Relaxed structures: P43212 Y2Ge2O7(100) on F-43m BeS(111)A

1 cell of Y2Ge2O7(100) on 8 of BeS(111)A, with [010] along [10-1]; the film is strained by +1.2% and −3.7% in the plane and +1.1% along its normal. The learned potential PET-MAD placed the film on the substrate, for up to three pairs of terminations. DFT then relaxed up to 6 Å on each side of the interface, with the rest of the substrate held and the rest of the film rigid, and the same atoms of each slab alone.

The interface (64 Be, 24 Ge, 84 O, 64 S and 24 Y atoms), relaxed in r2SCAN+rVV10:
260
Lattice="6.8798 0 0 0 11.9161 0 0 0 57.6" pbc="T T F"
S 1.736 1 6.947
S 5.148 0.998 6.946
S 3.438 3.955 6.946
S 1.708 6.956 6.946
S 5.176 6.958 6.947
S 6.878 9.913 6.946
Be 3.443 1.986 7.726
Be 0.003 7.944 7.726
Be 0.001 1.561 7.789
Be 2.085 5.174 7.791
Be 4.793 5.174 7.787
Be 3.441 7.519 7.789
Be 1.353 11.132 7.787
Be 5.525 11.132 7.791
S -0.001 2.005 9.809
S 3.44 1.985 9.835
S 1.702 4.955 9.812
S 5.176 4.955 9.808
S 0 7.943 9.835
S 3.439 7.963 9.809
S 1.736 10.913 9.808
S 5.142 10.913 9.812
Be 0 -0.001 10.526
Be 3.438 0.021 10.518
Be 1.738 2.967 10.519
Be 5.141 2.969 10.518
Be 3.44 5.957 10.526
Be 6.878 5.979 10.518
Be 1.701 8.927 10.518
Be 5.178 8.925 10.519
S 0 0 12.616
S 3.44 0 12.616
S 1.72 2.979 12.616
S 5.16 2.979 12.616
S 0 5.958 12.616
S 3.44 5.958 12.616
S 1.72 8.937 12.616
S 5.16 8.937 12.616
Be 1.72 0.993 13.318
Be 5.16 0.993 13.318
Be 0 3.972 13.318
Be 3.44 3.972 13.318
Be 1.72 6.951 13.318
Be 5.16 6.951 13.318
Be 0 9.93 13.318
Be 3.44 9.93 13.318
S 1.72 0.993 15.424
S 5.16 0.993 15.424
S 0 3.972 15.424
S 3.44 3.972 15.424
S 1.72 6.951 15.424
S 5.16 6.951 15.424
S 0 9.93 15.424
S 3.44 9.93 15.424
Be 0 1.986 16.126
Be 3.44 1.986 16.126
Be 1.72 4.965 16.126
Be 5.16 4.965 16.126
Be 0 7.944 16.126
Be 3.44 7.944 16.126
Be 1.72 10.923 16.126
Be 5.16 10.923 16.126
S 0 1.986 18.233
S 3.44 1.986 18.233
S 1.72 4.965 18.233
S 5.16 4.965 18.233
S 0 7.944 18.233
S 3.44 7.944 18.233
S 1.72 10.923 18.233
S 5.16 10.923 18.233
Be 0 0 18.935
Be 3.44 0 18.935
Be 1.72 2.979 18.935
Be 5.16 2.979 18.935
Be 0 5.958 18.935
Be 3.44 5.958 18.935
Be 1.72 8.937 18.935
Be 5.16 8.937 18.935
S 0 0 21.042
S 3.44 0 21.042
S 1.72 2.979 21.042
S 5.16 2.979 21.042
S 0 5.958 21.042
S 3.44 5.958 21.042
S 1.72 8.937 21.042
S 5.16 8.937 21.042
Be 1.72 0.993 21.744
Be 5.16 0.993 21.744
Be 0 3.972 21.744
Be 3.44 3.972 21.744
Be 1.72 6.951 21.744
Be 5.16 6.951 21.744
Be 0 9.93 21.744
Be 3.44 9.93 21.744
S 5.124 1.006 23.836
S 0.019 3.965 23.813
S 1.737 6.952 23.828
S 5.175 6.952 23.823
S 1.716 0.973 23.87
S 3.451 3.976 23.851
S 0.03 9.939 23.869
S 3.403 9.936 23.867
Be 6.874 1.973 24.497
Be 1.722 4.97 24.532
Be 5.203 4.965 24.516
Be 0.022 7.931 24.51
Be 3.456 7.939 24.513
Be 5.152 10.924 24.453
Be 3.388 2.005 24.608
Be 1.712 10.958 24.741
S 5.136 10.902 26.522
S 6.823 1.993 26.561
S 1.726 5.027 26.595
S 5.254 4.971 26.605
S 0.023 7.906 26.619
S 3.482 7.908 26.642
S 3.317 2.066 26.742
Be 5.199 8.921 26.791
Be 5.103 2.98 26.974
S 1.699 11.02 26.983
Be 3.5 5.825 27.353
Be 1.719 8.931 27.414
Be 3.652 0.141 27.517
Be 6.596 0.148 27.485
Be 1.392 3.205 27.573
Be 0.079 5.912 27.557
O 1.802 8.387 28.84
O 0.782 3.406 28.926
S 5.12 0.585 29.075
O 0.211 5.995 29.204
S 3.686 5.395 29.289
O 5.913 8.411 29.845
Ge 0.601 7.648 29.884
Y 3.674 7.901 30.086
Ge 0.426 4.408 30.251
Y 5.939 10.516 30.65
O 1.129 10.431 30.678
O 0.652 1.616 30.922
O 3.82 9.915 30.928
O 1.661 7.528 31.245
O 5.906 4.099 31.327
O 1.506 4.7 31.58
O 3.446 2.635 31.844
Ge 2.428 10.565 31.764
Y 3.717 4.796 31.873
Y 5.596 1.886 31.998
Ge 1.931 1.758 32.054
O 4.22 7.066 32.111
O 5.738 11.701 32.439
O 2.705 0.224 32.483
O 5.983 9.22 32.97
O 2.268 9.665 33.258
O 0.933 2.386 33.408
Ge 5.353 7.604 33.382
O 6.856 6.758 33.493
Y 2.1 7.522 33.455
Y 0.283 4.56 33.61
O 4.94 4.723 33.883
Ge 5.779 10.745 33.87
O 2.41 5.313 34.026
O 5.29 1.739 34.245
O 4.195 7.645 34.662
O 0.193 11.248 34.951
Ge 3.71 4.802 35.125
O 4.533 10.668 35.051
Y 2.337 10.53 35.305
O 2.579 0.793 35.458
Y 0.472 1.59 35.493
Ge 4.094 1.645 35.51
O 1.762 8.301 35.572
O 0.317 3.769 35.732
O 3.401 3.225 35.833
O 6.833 6.202 36.545
O 3.753 5.66 36.636
O 5.203 1.125 36.8
Ge 0.654 7.78 36.862
Y 3.916 7.836 36.877
O 6.02 8.634 36.913
Y 5.779 10.812 37.068
Ge 0.271 4.623 37.245
O 1.1 10.63 37.355
O 3.645 10.063 37.454
O 0.765 1.781 37.692
O 1.859 7.74 38.115
O 5.859 4.106 38.352
O 1.524 4.67 38.45
Ge 2.353 10.581 38.56
Y 3.725 4.852 38.737
Ge 1.969 1.822 38.946
Y 5.589 1.877 38.93
O 3.483 2.677 38.903
O 4.302 7.082 39.006
O 5.747 11.615 39.169
O 2.672 0.244 39.258
O 6.106 9.183 39.978
O 2.305 9.727 40.073
O 0.859 2.34 40.236
O 0.044 6.75 40.344
Y 2.152 7.548 40.314
Ge 5.41 7.603 40.295
Y 0.285 4.573 40.5
Ge 5.793 10.76 40.682
O 4.964 4.755 40.791
O 2.418 5.318 40.888
O 5.299 1.688 41.128
O 4.206 7.647 41.549
O 0.205 11.278 41.79
O 4.539 10.713 41.887
Ge 3.71 4.802 41.996
Y 2.337 10.53 42.176
O 2.579 0.793 42.329
Y 0.472 1.59 42.364
Ge 4.094 1.645 42.381
O 1.762 8.301 42.442
O 0.317 3.769 42.603
O 3.401 3.225 42.704
O 6.833 6.202 43.416
O 3.753 5.66 43.507
O 5.203 1.125 43.671
Ge 0.654 7.78 43.733
Y 3.916 7.836 43.748
O 6.02 8.634 43.784
Y 5.779 10.812 43.939
Ge 0.271 4.623 44.115
O 1.1 10.63 44.226
O 3.645 10.063 44.324
O 0.764 1.668 44.672
O 1.872 7.665 44.95
O 5.886 4.018 45.155
O 1.525 4.704 45.298
Ge 2.338 10.583 45.405
Y 3.755 4.818 45.603
O 3.439 2.608 45.709
Ge 1.959 1.743 45.934
Y 5.542 1.783 45.951
O 5.879 11.425 46.136
O 4.181 6.988 46.247
O 2.722 0.154 46.304
O 1.922 9.682 46.796
Y 0.301 4.564 47.182
Y 1.926 7.531 47.159
O 0.912 2.309 47.268
O 5.001 4.256 47.424
O 6.733 6.59 47.466
O 6.205 8.912 47.587
Ge 6.072 10.655 47.741
O 2.439 5.257 47.764
Ge 5.055 7.489 47.808
O 5.322 1.673 48.115
O 3.556 8.475 48.371
Y 2.836 10.635 48.589
O 0.633 11.236 48.606
Ge 3.92 4.821 48.685
O 4.825 11.09 48.831
O 4.704 6.303 49.225
Y 0.422 1.325 49.308
O 2.758 0.874 49.574
Ge 4.285 1.789 49.575
O 3.545 3.462 49.725
O 5.635 1.632 50.665

The strained slab of P43212 Y2Ge2O7(100) alone (24 Ge, 84 O and 24 Y atoms), relaxed in r2SCAN+rVV10:
132
Lattice="6.8798 0 0 0 11.9161 0 0 0 35.84" pbc="T T F"
O 2.196 7.705 6.895
O 0.167 5.817 7.762
Ge 0.859 7.5 7.996
O 6.214 8.412 8.053
Y 3.876 8.018 8.225
O 1.271 2.988 8.39
Ge 0.45 4.469 8.832
O 1.402 10.149 8.765
O 4.086 10.018 8.913
Y 6.286 10.589 9.056
O 0.125 0.824 9.299
O 1.92 7.587 9.441
O 5.826 4.058 9.721
Ge 1.612 1.851 9.828
Ge 2.676 10.644 9.796
O 2.817 0.471 9.887
O 1.504 5.046 10.102
O 3.252 2.777 10.235
Y 3.685 4.82 10.342
O 4.383 7.069 10.279
Y 5.298 1.801 10.399
O 5.232 11.565 10.807
O 6.164 9.229 11.287
O 0.735 2.354 11.379
O 2.495 9.888 11.405
Y 2.117 7.627 11.618
Ge 5.419 7.616 11.62
O 0.03 6.778 11.834
Y 0.297 4.566 11.926
O 4.958 4.725 12.214
Ge 5.716 10.703 12.194
O 2.438 5.39 12.368
O 5.307 1.736 12.581
O 4.21 7.701 12.865
O 0.179 11.277 13.198
Ge 3.711 4.805 13.415
O 4.541 10.591 13.44
Y 2.338 10.532 13.594
O 2.58 0.796 13.748
Y 0.473 1.593 13.783
Ge 4.095 1.648 13.8
O 1.763 8.304 13.861
O 0.318 3.771 14.022
O 3.401 3.228 14.123
O 6.834 6.205 14.835
O 3.754 5.662 14.926
O 5.204 1.128 15.09
Ge 0.655 7.782 15.152
Y 3.917 7.839 15.167
O 6.021 8.637 15.202
Y 5.779 10.815 15.358
Ge 0.271 4.626 15.534
O 1.1 10.633 15.645
O 3.646 10.066 15.743
O 0.766 1.783 15.982
O 1.86 7.742 16.405
O 5.86 4.108 16.642
O 1.525 4.673 16.739
Ge 2.354 10.584 16.85
Y 3.726 4.855 17.027
Ge 1.97 1.825 17.236
Y 5.59 1.879 17.22
O 3.484 2.68 17.193
O 4.303 7.085 17.296
O 2.673 0.246 17.548
O 5.747 11.618 17.459
O 6.106 9.186 18.267
O 2.306 9.729 18.363
O 0.86 2.343 18.525
O 0.045 6.752 18.634
Y 2.152 7.551 18.604
Ge 5.411 7.606 18.584
Y 0.286 4.575 18.79
Ge 5.794 10.763 18.972
O 4.965 4.758 19.081
O 2.418 5.321 19.177
O 5.3 1.691 19.418
O 4.207 7.649 19.839
O 0.205 11.281 20.08
O 4.54 10.716 20.176
Ge 3.711 4.805 20.285
Y 2.338 10.532 20.465
O 2.58 0.796 20.619
Y 0.473 1.593 20.654
Ge 4.095 1.648 20.671
O 1.763 8.304 20.732
O 0.318 3.771 20.893
O 3.401 3.228 20.994
O 6.834 6.205 21.706
O 3.754 5.662 21.797
O 5.204 1.128 21.961
Ge 0.655 7.782 22.023
Y 3.917 7.839 22.038
O 6.021 8.637 22.073
Y 5.779 10.815 22.228
Ge 0.271 4.626 22.405
O 1.1 10.633 22.516
O 3.646 10.066 22.614
O 0.765 1.671 22.962
O 1.872 7.668 23.24
O 5.887 4.021 23.445
O 1.526 4.707 23.588
Ge 2.338 10.586 23.695
Y 3.756 4.821 23.893
O 3.44 2.611 23.999
Ge 1.959 1.746 24.224
Y 5.543 1.785 24.241
O 5.88 11.428 24.426
O 4.182 6.991 24.537
O 2.723 0.157 24.594
O 1.923 9.685 25.085
Y 1.926 7.534 25.449
Y 0.302 4.567 25.471
O 0.913 2.312 25.558
O 5.001 4.259 25.714
O 6.734 6.592 25.755
O 6.206 8.915 25.877
Ge 6.073 10.658 26.03
O 2.44 5.26 26.053
Ge 5.056 7.492 26.097
O 5.323 1.676 26.405
O 3.557 8.478 26.661
Y 2.837 10.638 26.879
O 0.634 11.238 26.896
Ge 3.92 4.824 26.975
O 4.826 11.093 27.12
O 4.704 6.306 27.515
Y 0.423 1.328 27.598
O 2.758 0.876 27.863
Ge 4.286 1.792 27.865
O 3.546 3.465 28.015
O 5.635 1.634 28.955

The interface (64 Be, 24 Ge, 84 O, 64 S and 24 Y atoms), relaxed in r2SCAN+rVV10:
260
Lattice="6.8798 0 0 0 11.9161 0 0 0 57.6" pbc="T T F"
Be 1.72 2.975 7.013
Be 5.16 8.934 7.013
S 1.72 1.044 7.48
S 5.16 0.992 7.451
S 0.045 3.944 7.473
S 3.393 3.945 7.473
S 1.72 6.95 7.451
S 5.16 7.002 7.48
S 3.485 9.902 7.473
S 6.833 9.902 7.473
Be 5.157 4.962 8.162
Be 1.717 10.921 8.162
Be 3.545 1.925 8.278
Be 6.775 1.925 8.278
Be 1.718 5.085 8.276
Be 0.105 7.883 8.278
Be 3.335 7.883 8.278
Be 5.158 11.043 8.276
S 5.161 4.962 10.271
S 1.721 10.92 10.271
S 0 1.985 10.358
S 3.441 1.986 10.358
S 1.721 4.966 10.357
S 0.001 7.944 10.358
S 3.439 7.943 10.358
S 5.161 10.924 10.357
Be 3.444 0.003 11.032
Be 6.877 0.002 11.033
Be 1.72 2.979 11.04
Be 5.16 2.973 11.033
Be 0.004 5.961 11.032
Be 3.437 5.96 11.033
Be 1.72 8.931 11.033
Be 5.16 8.937 11.04
S 0 0 13.128
S 3.44 0 13.128
S 1.72 2.979 13.128
S 5.16 2.979 13.128
S 0 5.958 13.128
S 3.44 5.958 13.128
S 1.72 8.937 13.128
S 5.16 8.937 13.128
Be 1.72 0.993 13.83
Be 5.16 0.993 13.83
Be 0 3.972 13.83
Be 3.44 3.972 13.83
Be 1.72 6.951 13.83
Be 5.16 6.951 13.83
Be 0 9.93 13.83
Be 3.44 9.93 13.83
S 1.72 0.993 15.937
S 5.16 0.993 15.937
S 0 3.972 15.937
S 3.44 3.972 15.937
S 1.72 6.951 15.937
S 5.16 6.951 15.937
S 0 9.93 15.937
S 3.44 9.93 15.937
Be 0 1.986 16.639
Be 3.44 1.986 16.639
Be 1.72 4.965 16.639
Be 5.16 4.965 16.639
Be 0 7.944 16.639
Be 3.44 7.944 16.639
Be 1.72 10.923 16.639
Be 5.16 10.923 16.639
S 0 1.986 18.745
S 3.44 1.986 18.745
S 1.72 4.965 18.745
S 5.16 4.965 18.745
S 0 7.944 18.745
S 3.44 7.944 18.745
S 1.72 10.923 18.745
S 5.16 10.923 18.745
Be 0 0 19.448
Be 3.44 0 19.448
Be 1.72 2.979 19.448
Be 5.16 2.979 19.448
Be 0 5.958 19.448
Be 3.44 5.958 19.448
Be 1.72 8.937 19.448
Be 5.16 8.937 19.448
S 0 0 21.554
S 3.44 0 21.554
S 1.72 2.979 21.554
S 5.16 2.979 21.554
S 0 5.958 21.554
S 3.44 5.958 21.554
S 1.72 8.937 21.554
S 5.16 8.937 21.554
Be 1.72 0.993 22.256
Be 5.16 0.993 22.256
Be 0 3.972 22.256
Be 3.44 3.972 22.256
Be 1.72 6.951 22.256
Be 5.16 6.951 22.256
Be 0 9.93 22.256
Be 3.44 9.93 22.256
S 1.729 0.946 24.312
S 5.19 0.98 24.32
S 0.013 3.99 24.377
S 3.441 3.984 24.36
S 1.7 6.969 24.393
S 5.143 6.951 24.378
S 3.423 9.932 24.371
S 6.87 9.926 24.389
Be 3.452 1.946 24.907
Be 0.043 1.963 24.971
Be 1.744 5.006 25.028
Be 5.144 4.985 25.128
Be 3.438 7.961 25.138
Be 6.83 7.959 25.096
Be 5.139 10.916 25.122
Be 1.706 10.901 25.153
S 3.442 1.948 26.956
S 0.146 1.929 27.061
Be 1.76 3.043 27.148
S 5.1 4.947 27.226
S 3.398 7.876 27.202
S 5.174 11.003 27.165
S 6.799 7.95 27.299
Be 1.746 8.927 27.35
S 1.64 10.917 27.314
S 1.764 5.022 27.395
Be 6.815 5.902 27.393
Be 5.246 2.924 27.535
Be 3.425 11.833 27.737
Be 4.877 9.119 27.927
O 5.241 2.468 29.012
O 3.476 0.083 29.492
O 4.721 9.27 29.491
Y 0.301 1.93 29.902
Ge 4.03 1.789 30.038
O 2.467 2.546 29.955
Y 2.62 4.807 30.185
Ge 3.794 10.423 30.333
O 0.351 3.995 30.616
O 3.717 6.944 30.787
O 4.372 4.045 30.97
O 5.264 1.41 31.219
O 2.335 9.86 31.243
O 6.647 8.349 31.625
Ge 5.893 4.357 31.692
O 4.833 10.731 31.718
Ge 5.113 7.424 31.762
O 0.832 0.802 31.937
Y 0.135 10.516 31.859
Y 1.978 7.664 32.06
O 1.99 5.487 32.26
O 5.941 5.984 32.356
O 2.555 2.982 33.042
O 4.148 8.107 33.132
O 5.995 3.436 33.188
Ge 1.85 1.399 33.287
Y 5.482 1.306 33.373
O 3.346 0.543 33.471
Y 3.637 10.305 33.578
Ge 2.224 4.564 33.714
O 1.386 10.288 33.761
O 5.791 11.004 33.992
O 1.795 7.416 34.202
O 0.682 1.315 34.567
O 3.577 5.063 34.772
O 1.046 4.518 34.993
Ge 0.203 10.475 35.047
Y 5.709 4.287 35.227
O 5.952 6.466 35.38
Ge 0.587 7.318 35.432
Y 3.844 7.263 35.415
O 5.135 2.058 35.493
O 3.69 9.442 35.654
O 6.773 8.899 35.755
O 3.326 11.875 36.467
O 0.246 11.333 36.558
O 1.696 6.798 36.722
Ge 4.027 1.537 36.784
Y 0.409 1.593 36.799
O 2.513 2.391 36.834
Y 2.271 4.569 36.99
Ge 3.643 10.296 37.166
O 4.472 4.387 37.277
O 0.138 3.82 37.376
O 4.138 7.454 37.614
O 5.232 1.497 38.037
O 2.352 9.779 38.274
O 4.896 10.343 38.372
Ge 5.726 4.338 38.482
Y 0.218 10.525 38.66
O 6.856 8.35 38.825
O 0.795 0.839 38.928
Y 2.082 7.55 38.852
Ge 5.342 7.495 38.868
O 2.239 5.372 39.091
O 6.045 5.917 39.18
O 2.598 2.94 39.9
O 5.678 3.484 39.995
Y 5.524 1.305 40.236
Ge 1.903 1.36 40.217
O 4.232 8.013 40.158
O 3.417 0.506 40.266
Y 3.658 10.246 40.422
Ge 2.286 4.517 40.604
O 1.457 10.428 40.713
O 5.79 10.991 40.81
O 1.792 7.361 41.05
O 0.699 1.403 41.471
O 3.577 5.035 41.712
O 1.032 4.47 41.809
Ge 0.203 10.475 41.918
Y 5.709 4.287 42.097
O 5.952 6.466 42.251
Ge 0.587 7.318 42.303
Y 3.844 7.263 42.286
O 5.135 2.058 42.364
O 3.69 9.442 42.525
O 6.773 8.899 42.626
O 3.326 11.875 43.338
O 0.246 11.333 43.429
O 1.696 6.798 43.593
Ge 4.027 1.537 43.655
Y 0.409 1.593 43.67
O 2.513 2.391 43.705
Y 2.271 4.569 43.861
Ge 3.643 10.296 44.037
O 4.472 4.387 44.148
O 0.138 3.82 44.246
O 4.137 7.341 44.594
O 5.244 1.422 44.872
O 2.379 9.691 45.077
O 4.898 10.377 45.22
Ge 5.71 4.34 45.327
Y 0.248 10.491 45.525
O 6.812 8.281 45.631
Ge 5.331 7.416 45.856
Y 2.035 7.456 45.873
O 2.372 5.183 46.058
O 0.674 0.745 46.169
O 6.094 5.827 46.226
O 5.295 3.439 46.718
Y 5.298 1.288 47.081
Y 3.673 10.238 47.104
O 4.285 7.982 47.19
O 1.494 9.929 47.346
O 3.225 0.346 47.388
O 2.698 2.669 47.509
Ge 1.548 1.246 47.73
Ge 2.565 4.412 47.663
O 5.812 10.931 47.686
O 1.815 7.346 48.037
O 0.048 2.232 48.293
Y 6.209 4.392 48.511
O 4.006 4.993 48.528
Ge 0.412 10.494 48.607
O 1.318 4.847 48.752
O 1.196 0.06 49.147
Y 3.794 6.998 49.23
O 6.13 6.547 49.496
Ge 0.778 7.462 49.497
O 0.038 9.136 49.647
O 2.127 7.305 50.587
